Relaxed structures from a DFT study of the reaction O-H* + Hf(MeCp)2Me(OMe) → O-Hf(MeCp)2(OMe)* + CH4 (first ligand exchange) on hydroxylated monoclinic HfO2(-111), with 2.3 terminal OH and 2.3 bridging OH per nm²

They can include metastable forms and reference structures, such as a clean host or a free molecule. Learned potentials proposed many of the starting structures, and made any amorphous part.

A slab (C14H32Hf37O79), relaxed in r2SCAN+rVV10 with the first 45 atoms held:
162
Lattice="11.8704 0 0 -4.9449 11.0328 0 0 0 30" pbc="T T F"
H 5.751 0.775 6.004
H 0.148 4.439 6
H 6.411 8.122 6.001
O 6.536 0.742 6.556
O 0.933 4.409 6.553
O 7.196 8.091 6.554
H 7.313 2.317 6.789
H 1.708 5.995 6.787
H -3.897 9.674 6.787
O 7.827 3.063 7.194
O 2.221 6.74 7.193
O -3.384 10.418 7.194
O 10.59 0.437 7.717
O 4.985 4.115 7.717
O -0.62 7.793 7.717
O 4.18 0.523 7.891
O -1.425 4.201 7.891
O 4.84 7.878 7.891
O 1.743 1.992 8.309
Hf 9.5 2.307 8.263
O 8.008 5.67 8.308
Hf 3.895 5.984 8.263
O 2.403 9.348 8.307
Hf -1.71 9.662 8.263
Hf 6.26 0.164 8.485
O 8.253 0.694 8.528
Hf 3.756 2.563 8.468
Hf 0.655 3.841 8.484
O 2.648 4.372 8.528
Hf -1.849 6.241 8.467
Hf 6.92 7.519 8.484
O -2.957 8.05 8.527
Hf 4.416 9.918 8.467
Hf 0.508 0.409 8.787
Hf 6.774 4.087 8.787
Hf 1.168 7.764 8.787
O 5.817 2.115 9.188
O 0.213 5.793 9.187
O 6.478 9.47 9.187
O -0.555 2.245 9.378
O 5.71 5.923 9.378
O 0.105 9.6 9.378
O 8.502 3.201 9.729
O 2.897 6.879 9.728
O -2.708 10.556 9.728
O 3.699 2.761 10.427
O -1.907 6.465 10.442
O 4.376 10.14 10.429
O 6.607 0.143 10.795
O 1.008 3.83 10.777
O 7.29 7.513 10.795
O 0.205 0.29 10.949
O 6.478 3.987 10.939
O 0.858 7.661 10.943
Hf 5.493 1.972 11.288
Hf -0.121 5.665 11.295
Hf 6.162 9.328 11.292
Hf -0.263 2.279 11.536
Hf 5.998 5.969 11.534
O 4.226 0.408 11.63
O -1.388 4.092 11.575
O 4.878 7.767 11.551
Hf 0.378 9.634 11.603
O 9.642 1.67 11.71
Hf 8.517 3.494 11.748
O 4.03 5.367 11.69
Hf 2.902 7.181 11.743
O -1.598 9.028 11.676
Hf -2.692 10.838 11.764
Hf 8.361 0.11 11.972
Hf 2.754 3.812 11.96
Hf -2.846 7.475 12.021
O 1.785 1.785 12.341
O 2.427 9.162 12.334
O 8.042 5.477 12.366
O 7.237 1.951 12.489
O 1.622 5.643 12.49
O -3.98 9.305 12.553
O 4.55 3.006 12.816
O -1.06 6.669 12.879
O 5.174 10.241 12.864
O -0.243 2.642 13.541
O 6.044 6.364 13.555
O 0.322 9.805 13.647
O 8.829 3.512 13.904
O 3.217 7.195 13.893
O 2.422 3.703 14.03
O -2.327 10.845 13.966
O 8.045 0.001 14.062
O -3.133 7.393 14.157
Hf 1.486 1.709 14.465
Hf 7.748 5.356 14.487
Hf 2.125 9.032 14.465
O 0.194 0.153 14.702
O 5.607 1.416 14.796
Hf 7.608 1.928 14.78
Hf 4.499 3.259 14.762
O -0.004 5.08 14.808
Hf 1.998 5.612 14.798
Hf -3.583 9.372 14.834
Hf 5.154 10.575 14.807
O 6.52 3.771 14.876
Hf -1.09 6.87 14.858
Hf -1.246 3.459 15.03
Hf 5.01 7.162 15.043
O 0.924 7.438 15.028
O 6.354 8.793 15.092
Hf -0.58 10.919 15.231
O 9.696 1.558 15.392
O 4.06 5.271 15.374
O 3.26 1.777 15.469
O 3.936 8.996 15.529
O -2.351 5.304 15.563
O -1.563 8.815 15.75
O 1.28 10.092 16.02
O 0.434 2.68 16.081
O 6.563 6.175 16.064
H 0.959 3.421 16.487
H 1.763 10.802 16.496
O 7.396 1.447 16.749
O 1.743 4.966 16.72
O -3.387 10.158 16.73
H 7.075 6.587 16.793
H 8.218 1.431 17.246
H 8.76 6.676 17.159
H -4.018 10.734 17.212
H 2.528 4.942 17.272
H 7.526 8.008 17.311
O -0.874 10.985 17.292
H 1.059 8.252 17.407
H 5.286 1.581 17.703
H 3.522 1.876 17.818
H -0.677 6.232 17.771
C 8.391 7.512 17.758
C 4.322 1.159 18.008
Hf -1.94 9.176 17.986
C 0.384 8.137 18.238
H 11.043 0.861 18.338
C -0.552 7.096 18.412
H 4.938 9.438 18.392
H 8.073 7.101 18.718
C -0.028 0.309 18.821
H 1.496 10.709 18.751
H 1.602 1.8 18.858
H 5.889 8.078 19.006
C 1.252 0.807 19.097
H 4.364 0.959 19.077
C 5.617 9.121 19.189
C 0.274 9.03 19.328
C 6.821 10.002 19.271
C -1.258 7.341 19.61
C 1.215 10.146 19.64
C -2.936 10.808 19.704
C -3.801 9.671 19.828
H -2.041 6.727 20.023
H 5.045 9.139 20.123
H 2.133 9.736 20.073
C -0.759 8.538 20.165
H -2.027 10.964 20.27
H -3.594 8.775 20.397
H 0.797 10.839 20.372
H -1.081 8.984 21.095

A slab (C14H32Hf37O79), relaxed in r2SCAN+rVV10 with the first 45 atoms held:
162
Lattice="11.8704 0 0 -4.9449 11.0328 0 0 0 30" pbc="T T F"
H 5.751 0.775 6.004
H 0.148 4.439 6
H 6.411 8.122 6.001
O 6.536 0.742 6.556
O 0.933 4.409 6.553
O 7.196 8.091 6.554
H 7.313 2.317 6.789
H 1.708 5.995 6.787
H -3.897 9.674 6.787
O 7.827 3.063 7.194
O 2.221 6.74 7.193
O -3.384 10.418 7.194
O 10.59 0.437 7.717
O 4.985 4.115 7.717
O -0.62 7.793 7.717
O 4.18 0.523 7.891
O -1.425 4.201 7.891
O 4.84 7.878 7.891
O 1.743 1.992 8.309
Hf 9.5 2.307 8.263
O 8.008 5.67 8.308
Hf 3.895 5.984 8.263
O 2.403 9.348 8.307
Hf -1.71 9.662 8.263
Hf 6.26 0.164 8.485
O 8.253 0.694 8.528
Hf 3.756 2.563 8.468
Hf 0.655 3.841 8.484
O 2.648 4.372 8.528
Hf -1.849 6.241 8.467
Hf 6.92 7.519 8.484
O -2.957 8.05 8.527
Hf 4.416 9.918 8.467
Hf 0.508 0.409 8.787
Hf 6.774 4.087 8.787
Hf 1.168 7.764 8.787
O 5.817 2.115 9.188
O 0.213 5.793 9.187
O 6.478 9.47 9.187
O -0.555 2.245 9.378
O 5.71 5.923 9.378
O 0.105 9.6 9.378
O 8.502 3.201 9.729
O 2.897 6.879 9.728
O -2.708 10.556 9.728
O 3.699 2.757 10.428
O -1.907 6.461 10.44
O 4.371 10.136 10.429
O 6.606 0.144 10.796
O 1.01 3.826 10.779
O 7.287 7.511 10.794
O 0.205 0.293 10.946
O 6.477 3.986 10.938
O 0.859 7.661 10.944
Hf 5.494 1.973 11.289
Hf -0.119 5.662 11.295
Hf 6.159 9.329 11.29
Hf -0.263 2.278 11.538
Hf 5.998 5.967 11.536
O 4.227 0.408 11.637
O -1.387 4.091 11.576
O 4.879 7.767 11.562
Hf 0.378 9.635 11.606
O 9.64 1.672 11.706
Hf 8.517 3.495 11.748
O 4.028 5.366 11.684
Hf 2.902 7.181 11.743
O -1.596 9.028 11.677
Hf -2.69 10.839 11.762
Hf 8.361 0.113 11.972
Hf 2.756 3.81 11.961
Hf -2.844 7.471 12.013
O 1.786 1.78 12.348
O 2.423 9.163 12.34
O 8.042 5.476 12.363
O 7.236 1.953 12.493
O 1.623 5.641 12.49
O -3.978 9.308 12.539
O 4.555 3.008 12.82
O -1.059 6.662 12.872
O 5.176 10.259 12.857
O -0.245 2.634 13.545
O 6.034 6.337 13.56
O 0.315 9.806 13.655
O 8.829 3.517 13.906
O 3.217 7.195 13.892
O 2.426 3.701 14.031
O -2.326 10.838 13.984
O 8.043 0.002 14.063
O -3.137 7.383 14.14
Hf 1.483 1.707 14.473
Hf 7.75 5.359 14.491
Hf 2.12 9.034 14.468
O 0.198 0.15 14.727
O 5.605 1.42 14.804
Hf 7.611 1.932 14.784
Hf 4.5 3.264 14.767
O 0.001 5.07 14.807
Hf 2.003 5.609 14.798
Hf -3.599 9.356 14.813
Hf 5.149 10.575 14.804
O 6.523 3.773 14.899
Hf -1.088 6.853 14.854
Hf -1.247 3.456 15.034
Hf 5.007 7.165 15.038
O 0.927 7.433 15.023
O 6.334 8.787 15.017
Hf -0.577 10.928 15.239
O 9.693 1.561 15.389
O 4.064 5.271 15.38
O 3.259 1.781 15.483
O 3.931 8.999 15.533
O -2.354 5.307 15.574
O -1.572 8.758 15.752
O 1.276 10.109 16.024
O 0.432 2.679 16.083
O 6.592 6.221 16.059
H 0.959 3.419 16.492
H 1.773 10.816 16.493
O 1.749 4.95 16.713
O -3.456 9.971 16.743
O 7.406 1.434 16.75
H 7.05 6.586 16.845
H 8.23 1.413 17.245
H 2.523 4.932 17.281
H -4.03 10.577 17.268
O -0.948 10.937 17.297
H 8.621 6.654 17.41
H 1.18 8.329 17.382
H -0.428 6.177 17.498
H 7.385 7.988 17.633
H 3.768 1.908 17.761
H 5.432 1.289 17.888
Hf -1.904 9.039 17.926
C 8.282 7.5 18.024
C 4.378 1.051 18.056
C -0.414 7.008 18.193
C 0.479 8.103 18.165
H 11.159 1.008 18.317
H 1.876 1.422 18.474
C -0.008 0.371 18.839
C 1.354 0.596 18.931
H 1.546 10.571 18.937
H 8.032 7.087 19.001
H 4.219 0.868 19.117
C 0.279 8.878 19.324
C -1.166 7.093 19.386
C 6.609 10.217 19.576
C -2.989 10.522 19.645
H -1.912 6.389 19.714
H 5.62 9.8 19.723
C 1.142 10.008 19.778
C -0.757 8.256 20.07
C -4.099 9.709 20.121
H 1.989 9.612 20.345
H -2.103 10.667 20.261
H 0.611 10.697 20.436
H -3.327 7.838 20.917
H -1.131 8.594 21.025
C 7.826 8.627 21.148
H 6.847 8.158 21.26
H -3.764 9.033 22.126

A slab (C14H32Hf37O79), relaxed in r2SCAN+rVV10 with the first 45 atoms held:
162
Lattice="11.8704 0 0 -4.9449 11.0328 0 0 0 30" pbc="T T F"
H 5.751 0.775 6.004
H 0.148 4.439 6
H 6.411 8.122 6.001
O 6.536 0.742 6.556
O 0.933 4.409 6.553
O 7.196 8.091 6.554
H 7.313 2.317 6.789
H 1.708 5.995 6.787
H -3.897 9.674 6.787
O 7.827 3.063 7.194
O 2.221 6.74 7.193
O -3.384 10.418 7.194
O 10.59 0.437 7.717
O 4.985 4.115 7.717
O -0.62 7.793 7.717
O 4.18 0.523 7.891
O -1.425 4.201 7.891
O 4.84 7.878 7.891
O 1.743 1.992 8.309
Hf 9.5 2.307 8.263
O 8.008 5.67 8.308
Hf 3.895 5.984 8.263
O 2.403 9.348 8.307
Hf -1.71 9.662 8.263
Hf 6.26 0.164 8.485
O 8.253 0.694 8.528
Hf 3.756 2.563 8.468
Hf 0.655 3.841 8.484
O 2.648 4.372 8.528
Hf -1.849 6.241 8.467
Hf 6.92 7.519 8.484
O -2.957 8.05 8.527
Hf 4.416 9.918 8.467
Hf 0.508 0.409 8.787
Hf 6.774 4.087 8.787
Hf 1.168 7.764 8.787
O 5.817 2.115 9.188
O 0.213 5.793 9.187
O 6.478 9.47 9.187
O -0.555 2.245 9.378
O 5.71 5.923 9.378
O 0.105 9.6 9.378
O 8.502 3.201 9.729
O 2.897 6.879 9.728
O -2.708 10.556 9.728
O 3.699 2.761 10.427
O -1.907 6.465 10.442
O 4.376 10.14 10.429
O 6.608 0.143 10.795
O 1.008 3.83 10.777
O 7.29 7.513 10.796
O 0.204 0.29 10.949
O 6.478 3.987 10.939
O 0.858 7.66 10.943
Hf 5.493 1.972 11.288
Hf -0.122 5.665 11.296
Hf 6.162 9.328 11.292
Hf -0.263 2.279 11.536
Hf 5.998 5.969 11.533
O 4.226 0.408 11.63
O -1.389 4.092 11.575
O 4.878 7.767 11.551
Hf 0.378 9.635 11.602
O 9.642 1.67 11.71
Hf 8.517 3.494 11.748
O 4.03 5.367 11.689
Hf 2.902 7.181 11.743
O -1.598 9.028 11.676
Hf -2.691 10.839 11.763
Hf 8.361 0.11 11.972
Hf 2.753 3.812 11.96
Hf -2.845 7.476 12.022
O 1.784 1.785 12.341
O 2.427 9.163 12.334
O 8.043 5.477 12.365
O 7.237 1.951 12.489
O 1.621 5.643 12.491
O -3.98 9.305 12.554
O 4.55 3.006 12.816
O -1.06 6.668 12.88
O 5.174 10.242 12.864
O -0.243 2.643 13.541
O 6.044 6.363 13.555
O 0.322 9.806 13.647
O 8.83 3.512 13.905
O 3.217 7.195 13.893
O 2.422 3.703 14.03
O -2.327 10.846 13.965
O 8.046 0.001 14.062
O -3.134 7.394 14.157
Hf 1.486 1.709 14.465
Hf 7.748 5.356 14.487
Hf 2.124 9.032 14.465
O 0.194 0.153 14.704
O 5.607 1.417 14.796
Hf 7.608 1.929 14.78
Hf 4.499 3.26 14.761
O -0.004 5.08 14.812
Hf 1.997 5.612 14.799
Hf -3.583 9.374 14.833
Hf 5.153 10.574 14.807
O 6.52 3.771 14.876
Hf -1.092 6.871 14.861
Hf -1.246 3.459 15.031
Hf 5.009 7.162 15.042
O 0.924 7.438 15.028
O 6.354 8.792 15.088
Hf -0.58 10.919 15.231
O 9.696 1.558 15.392
O 4.061 5.271 15.374
O 3.26 1.776 15.469
O 3.937 8.996 15.529
O -2.353 5.304 15.564
O -1.563 8.816 15.747
O 1.281 10.094 16.018
O 0.434 2.679 16.082
O 6.563 6.174 16.064
H 0.96 3.42 16.488
H 1.762 10.802 16.499
O 7.398 1.448 16.75
O 1.747 4.962 16.719
O -3.383 10.161 16.731
H 7.076 6.584 16.793
H 8.223 1.432 17.244
H 8.763 6.664 17.18
H -4.011 10.741 17.212
H 2.536 4.936 17.267
H 7.541 8.01 17.28
O -0.869 10.984 17.293
H 1.08 8.293 17.421
H 5.295 1.577 17.705
H -0.626 6.238 17.723
H 3.533 1.881 17.802
C 8.392 7.515 17.755
C 4.327 1.162 18.004
Hf -1.934 9.172 17.985
C 0.397 8.152 18.241
H 11.073 0.889 18.371
C -0.528 7.095 18.38
H 8.048 7.128 18.717
H 5.829 8.215 18.672
H 4.812 9.661 18.672
C 0 0.327 18.844
H 1.473 10.714 18.805
H 1.647 1.8 18.878
C 1.288 0.81 19.114
H 4.357 0.969 19.074
C 5.624 9.153 19.199
C 0.259 9.02 19.347
C 6.836 10.02 19.291
C -1.251 7.303 19.574
C 1.178 10.145 19.688
C -2.911 10.802 19.718
C -3.786 9.673 19.841
H -2.032 6.67 19.961
H 2.09 9.747 20.142
C -0.776 8.494 20.161
H 5.249 8.876 20.189
H -1.997 10.944 20.28
H -3.589 8.78 20.417
H 0.734 10.832 20.41
H -1.117 8.917 21.096

A slab (C14H32Hf37O79), relaxed in r2SCAN+rVV10 with the first 45 atoms held:
162
Lattice="11.8704 0 0 -4.9449 11.0328 0 0 0 30" pbc="T T F"
H 5.751 0.775 6.004
H 0.148 4.439 6
H 6.411 8.122 6.001
O 6.536 0.742 6.556
O 0.933 4.409 6.553
O 7.196 8.091 6.554
H 7.313 2.317 6.789
H 1.708 5.995 6.787
H -3.897 9.674 6.787
O 7.827 3.063 7.194
O 2.221 6.74 7.193
O -3.384 10.418 7.194
O 10.59 0.437 7.717
O 4.985 4.115 7.717
O -0.62 7.793 7.717
O 4.18 0.523 7.891
O -1.425 4.201 7.891
O 4.84 7.878 7.891
O 1.743 1.992 8.309
Hf 9.5 2.307 8.263
O 8.008 5.67 8.308
Hf 3.895 5.984 8.263
O 2.403 9.348 8.307
Hf -1.71 9.662 8.263
Hf 6.26 0.164 8.485
O 8.253 0.694 8.528
Hf 3.756 2.563 8.468
Hf 0.655 3.841 8.484
O 2.648 4.372 8.528
Hf -1.849 6.241 8.467
Hf 6.92 7.519 8.484
O -2.957 8.05 8.527
Hf 4.416 9.918 8.467
Hf 0.508 0.409 8.787
Hf 6.774 4.087 8.787
Hf 1.168 7.764 8.787
O 5.817 2.116 9.188
O 0.213 5.793 9.187
O 6.478 9.47 9.187
O -0.556 2.245 9.378
O 5.71 5.923 9.378
O 0.104 9.6 9.378
O 8.502 3.201 9.728
O 2.897 6.879 9.728
O -2.708 10.556 9.728
O 3.696 2.758 10.434
O -1.91 6.441 10.433
O 4.36 10.118 10.435
O 6.611 0.15 10.791
O 1.006 3.822 10.786
O 7.273 7.503 10.79
O 0.207 0.299 10.937
O 6.469 3.973 10.936
O 0.864 7.659 10.941
Hf 5.492 1.975 11.294
Hf -0.114 5.654 11.292
Hf 6.153 9.333 11.297
Hf -0.27 2.274 11.544
Hf 5.997 5.95 11.545
O 4.225 0.412 11.624
O -1.381 4.088 11.62
O 4.889 7.768 11.628
Hf 0.389 9.636 11.578
O 9.622 1.682 11.67
O 4.018 5.359 11.665
Hf 2.904 7.175 11.747
O -1.584 9.034 11.684
Hf 8.51 3.492 11.751
Hf -2.691 10.849 11.754
Hf 8.36 0.12 11.984
Hf 2.755 3.801 11.977
Hf -2.85 7.469 11.984
O 2.434 9.153 12.35
O 1.769 1.789 12.357
O 8.034 5.462 12.353
O 7.231 1.95 12.515
O 1.628 5.636 12.494
O -3.964 9.312 12.506
O 4.556 3.009 12.841
O -1.06 6.675 12.839
O 5.218 10.376 12.837
O -0.288 2.523 13.579
O 5.974 6.173 13.578
O 0.378 9.893 13.613
O 8.801 3.516 13.926
O 3.198 7.193 13.915
O -2.392 10.888 13.959
O 2.417 3.679 14.059
O -3.204 7.308 14.075
O 3.097 11.015 14.081
Hf 1.469 1.684 14.501
Hf 7.734 5.35 14.511
Hf 2.128 9.032 14.495
O -0.007 5.051 14.745
O 6.256 8.734 14.686
O 5.589 1.39 14.798
Hf 7.587 1.917 14.813
Hf 4.494 3.235 14.798
Hf 1.98 5.604 14.801
Hf -1.115 6.875 14.799
Hf -3.608 9.266 14.793
Hf 5.164 10.556 14.8
O 0.249 0.087 15.021
Hf -1.263 3.457 15.039
O 6.514 3.765 15.028
Hf 5.007 7.147 15.022
O 0.904 7.439 15.012
Hf -0.614 10.842 15.137
O -1.549 8.855 15.336
O 9.662 1.562 15.424
O 4.049 5.249 15.422
O 3.248 1.744 15.538
O -2.345 5.329 15.587
O 3.941 9.011 15.567
O 0.417 2.704 16.111
O 6.679 6.399 16.1
O 1.179 10.048 16.078
H 0.934 3.46 16.496
H 7.187 7.173 16.469
H 1.681 10.805 16.482
O 1.702 5.015 16.744
O 7.908 8.713 16.71
O 7.334 1.321 16.764
H 8.169 1.275 17.238
H 2.525 4.963 17.238
H -2.234 10.889 17.152
H -0.718 9.876 17.325
H -3.28 8.655 17.396
H 4.259 0.636 17.681
C -1.276 10.752 17.655
H 0.891 8.264 17.774
H -2.364 6.493 17.983
H 0.598 0.12 18.166
H 0.251 6.945 18.768
C 0.891 7.827 18.774
C -2.558 6.857 18.998
H 1.911 7.479 18.968
H 6.668 8.681 18.984
H 1.205 10.741 18.958
O -2.438 8.251 19.051
C 0.958 0.131 19.186
H 2.243 1.953 19.228
H 8.297 6.55 19.27
C 1.834 1.1 19.75
H -1.85 6.373 19.68
Hf -1.806 9.961 19.719
C 0.476 8.821 19.81
C 0.712 10.217 19.765
C 6.643 9.052 20.01
H 5.616 9.353 20.237
C -4.303 10.212 20.173
H 6.905 8.236 20.684
C 0.192 10.807 20.941
C -0.2 8.556 21.027
C 2.073 0.74 21.087
H 5.172 0.824 21.192
C -3.573 10.56 21.342
H -0.541 7.583 21.354
C -0.378 9.775 21.726
H 2.698 1.269 21.79
H -3.608 10.031 22.284
H -0.855 9.893 22.687

A slab (C13H28Hf37O79), relaxed in r2SCAN+rVV10 with the first 45 atoms held:
157
Lattice="11.8704 0 0 -4.9449 11.0328 0 0 0 30" pbc="T T F"
H 5.751 0.775 6.004
H 0.148 4.439 6
H 6.411 8.122 6.001
O 6.536 0.742 6.556
O 0.933 4.409 6.553
O 7.196 8.091 6.554
H 7.313 2.317 6.789
H 1.708 5.995 6.787
H -3.897 9.674 6.787
O 7.827 3.063 7.194
O 2.221 6.74 7.193
O -3.384 10.418 7.194
O 10.59 0.437 7.717
O 4.985 4.115 7.717
O -0.62 7.793 7.717
O 4.18 0.523 7.891
O -1.425 4.201 7.891
O 4.84 7.878 7.891
O 1.743 1.992 8.309
Hf 9.5 2.307 8.263
O 8.008 5.67 8.308
Hf 3.895 5.984 8.263
O 2.403 9.348 8.307
Hf -1.71 9.662 8.263
Hf 6.26 0.164 8.485
O 8.253 0.694 8.528
Hf 3.756 2.563 8.468
Hf 0.655 3.841 8.484
O 2.648 4.372 8.528
Hf -1.849 6.241 8.467
Hf 6.92 7.519 8.484
O -2.957 8.05 8.527
Hf 4.416 9.918 8.467
Hf 0.508 0.409 8.787
Hf 6.774 4.087 8.787
Hf 1.168 7.764 8.787
O 5.817 2.115 9.188
O 0.213 5.793 9.187
O 6.478 9.47 9.187
O -0.555 2.245 9.378
O 5.71 5.923 9.378
O 0.105 9.6 9.378
O 8.502 3.201 9.729
O 2.897 6.879 9.728
O -2.708 10.556 9.728
O 3.7 2.763 10.432
O -1.91 6.448 10.432
O 4.364 10.123 10.436
O 6.614 0.15 10.795
O 1.008 3.824 10.782
O 7.275 7.506 10.791
O 0.206 0.297 10.94
O 6.47 3.974 10.937
O 0.863 7.66 10.944
Hf 5.493 1.973 11.294
Hf -0.114 5.655 11.287
Hf 6.154 9.335 11.298
Hf -0.267 2.275 11.541
Hf 5.996 5.954 11.542
O 4.223 0.413 11.611
O -1.383 4.088 11.607
O 4.888 7.767 11.618
Hf 0.388 9.641 11.593
O 9.626 1.677 11.681
Hf 8.512 3.489 11.748
O 4.021 5.359 11.67
Hf 2.903 7.176 11.746
O -1.585 9.035 11.693
Hf -2.689 10.849 11.758
Hf 8.361 0.114 11.99
Hf 2.757 3.801 11.973
Hf -2.853 7.472 11.989
O 8.033 5.466 12.349
O 2.438 9.152 12.349
O 1.774 1.793 12.35
O 7.231 1.949 12.516
O 1.627 5.634 12.491
O -3.967 9.311 12.517
O 4.558 3.003 12.841
O -1.068 6.666 12.834
O 5.213 10.345 12.853
O -0.273 2.548 13.567
O 5.984 6.199 13.579
O 0.391 9.918 13.619
O 8.798 3.522 13.914
O 3.202 7.188 13.907
O -2.384 10.903 13.962
O 2.427 3.685 14.056
O -3.21 7.315 14.09
O 3.1 11.019 14.088
Hf 1.477 1.691 14.493
Hf 7.74 5.348 14.495
Hf 2.116 9.039 14.491
O -0.002 5.057 14.743
O 5.589 1.398 14.829
Hf 7.583 1.922 14.804
Hf 4.496 3.23 14.798
Hf 1.984 5.605 14.795
Hf -1.114 6.873 14.788
O 6.277 8.738 14.781
Hf -3.593 9.288 14.8
Hf 5.162 10.559 14.817
O 0.249 0.102 14.967
Hf -1.262 3.464 15.025
O 6.514 3.776 15.019
Hf 4.995 7.147 15.021
O 0.908 7.436 15
Hf -0.632 10.834 15.202
O -1.513 8.865 15.26
O 9.671 1.578 15.396
O 4.061 5.258 15.427
O 3.242 1.754 15.548
O -2.348 5.323 15.57
O 3.927 8.999 15.553
O 0.41 2.71 16.111
O 6.69 6.391 16.123
O 1.182 10.045 16.097
H 0.926 3.475 16.486
H 7.211 7.121 16.506
H 1.71 10.789 16.481
O 1.708 5.003 16.731
O 7.377 1.338 16.761
O -3.703 8.914 16.79
H 5.969 9.686 17.121
H 8.214 1.3 17.231
H 2.524 4.952 17.238
H -0.235 7.564 17.156
H 10.644 0.434 17.251
O -1.303 10.712 17.335
H 5.198 1.065 17.505
H -2.626 6.338 17.694
C 5.799 10.528 17.804
C 4.292 0.752 18.034
H 1.124 1.374 18.055
H 3.619 1.608 18.12
C -0.834 7.611 18.057
Hf -2.646 9.418 18.324
H 4.864 10.331 18.334
C -2.058 6.973 18.357
H 1.176 9.552 18.41
C 6.943 10.623 18.75
C 1.031 0.567 18.769
H 4.605 0.423 19.026
C -0.405 8.341 19.196
C 0.906 9.039 19.333
H 1.691 8.305 19.538
C -2.421 7.344 19.673
C 7.189 9.725 19.818
C 1.862 0.318 19.9
H 6.584 8.864 20.064
H 2.693 0.922 20.225
H 8.569 7.015 20.203
C -1.388 8.175 20.188
H 0.901 9.753 20.158
C -3.576 10.21 20.556
H -1.337 8.593 21.181
H -3.185 9.776 21.461

A slab (C13H28Hf37O79), relaxed in r2SCAN+rVV10 with the first 45 atoms held:
157
Lattice="11.8704 0 0 -4.9449 11.0328 0 0 0 30" pbc="T T F"
H 5.751 0.775 6.004
H 0.148 4.439 6
H 6.411 8.122 6.001
O 6.536 0.742 6.556
O 0.933 4.409 6.553
O 7.196 8.091 6.554
H 7.313 2.317 6.789
H 1.708 5.995 6.787
H -3.897 9.674 6.787
O 7.827 3.063 7.194
O 2.221 6.74 7.193
O -3.384 10.418 7.194
O 10.59 0.437 7.717
O 4.985 4.115 7.717
O -0.62 7.793 7.717
O 4.18 0.523 7.891
O -1.425 4.201 7.891
O 4.84 7.878 7.891
O 1.743 1.992 8.309
Hf 9.5 2.307 8.263
O 8.008 5.67 8.308
Hf 3.895 5.984 8.263
O 2.403 9.348 8.307
Hf -1.71 9.662 8.263
Hf 6.26 0.164 8.485
O 8.253 0.694 8.528
Hf 3.756 2.563 8.468
Hf 0.655 3.841 8.484
O 2.648 4.372 8.528
Hf -1.849 6.241 8.467
Hf 6.92 7.519 8.484
O -2.957 8.05 8.527
Hf 4.416 9.918 8.467
Hf 0.508 0.409 8.787
Hf 6.774 4.087 8.787
Hf 1.168 7.764 8.787
O 5.817 2.115 9.188
O 0.213 5.793 9.187
O 6.478 9.47 9.187
O -0.555 2.245 9.378
O 5.71 5.923 9.378
O 0.105 9.6 9.378
O 8.502 3.201 9.729
O 2.897 6.879 9.728
O -2.708 10.556 9.728
O 3.7 2.769 10.434
O -1.91 6.446 10.431
O 4.365 10.126 10.436
O 6.614 0.151 10.795
O 1.01 3.823 10.783
O 7.275 7.506 10.789
O 0.207 0.298 10.94
O 6.469 3.974 10.938
O 0.864 7.66 10.944
Hf 5.491 1.975 11.295
Hf -0.11 5.653 11.285
Hf 6.153 9.334 11.298
Hf -0.266 2.275 11.54
Hf 5.995 5.955 11.542
O 4.222 0.413 11.608
O -1.381 4.087 11.607
O 4.886 7.768 11.613
Hf 0.39 9.642 11.592
O 9.627 1.677 11.681
Hf 8.512 3.489 11.747
O 4.022 5.36 11.678
Hf 2.901 7.176 11.748
O -1.584 9.033 11.694
Hf -2.688 10.846 11.756
Hf 8.362 0.115 11.989
Hf 2.755 3.803 11.984
Hf -2.855 7.471 11.985
O 1.777 1.792 12.35
O 8.035 5.464 12.348
O 2.439 9.155 12.347
O 7.231 1.95 12.516
O 1.626 5.635 12.495
O -3.968 9.31 12.515
O 4.55 2.998 12.847
O -1.069 6.66 12.828
O 5.215 10.343 12.855
O -0.27 2.545 13.569
O 5.997 6.221 13.575
O 0.395 9.924 13.617
O 8.804 3.52 13.912
O 3.202 7.2 13.912
O -2.383 10.898 13.957
O 2.411 3.681 14.074
O -3.206 7.316 14.087
O 3.105 11.022 14.089
Hf 1.486 1.683 14.486
Hf 7.739 5.349 14.492
Hf 2.121 9.042 14.49
O 5.597 1.394 14.834
Hf 7.586 1.922 14.807
Hf 4.496 3.23 14.803
O -0.001 5.058 14.768
Hf 2.003 5.613 14.818
Hf -1.112 6.874 14.775
O 6.281 8.739 14.788
Hf -3.59 9.286 14.801
Hf 5.167 10.558 14.818
O 0.253 0.102 14.973
Hf -1.263 3.464 15.018
O 6.52 3.774 15.011
Hf 4.997 7.145 15.026
O 0.904 7.441 14.986
Hf -0.628 10.835 15.201
O -1.509 8.864 15.261
O 9.679 1.581 15.404
O 4.078 5.242 15.367
O 3.244 1.742 15.544
O -2.35 5.323 15.567
O 3.932 9.004 15.554
O 0.423 2.709 16.123
O 6.692 6.386 16.122
O 1.181 10.04 16.101
H 0.969 3.436 16.493
H 7.212 7.114 16.511
H 1.71 10.784 16.484
O 7.384 1.332 16.763
O 1.811 5.211 16.795
O -3.689 8.91 16.793
H -0.179 7.707 17.108
H 5.973 9.673 17.141
H 8.224 1.294 17.229
H 10.68 0.424 17.268
H 1.03 5.508 17.27
O -1.298 10.72 17.337
H 5.193 1.084 17.502
H -2.523 6.363 17.608
C 5.819 10.518 17.823
C 4.288 0.769 18.032
C -0.756 7.664 18.024
H 1.145 1.36 18.103
H 3.61 1.621 18.114
C -1.968 6.985 18.295
Hf -2.619 9.408 18.318
H 4.882 10.339 18.355
H 1.209 9.628 18.454
C 1.052 0.541 18.804
C 6.966 10.595 18.768
H 4.603 0.446 19.026
C -0.352 8.362 19.193
C 0.938 9.091 19.363
C -2.346 7.301 19.62
H 1.741 8.375 19.566
C 7.217 9.678 19.819
C 1.886 0.273 19.928
H 6.615 8.81 20.049
H 8.649 6.932 20.133
C -1.337 8.138 20.17
H 0.903 9.789 20.201
H 2.717 0.874 20.262
C -3.547 10.152 20.564
H -1.304 8.522 21.178
H -3.154 9.703 21.46
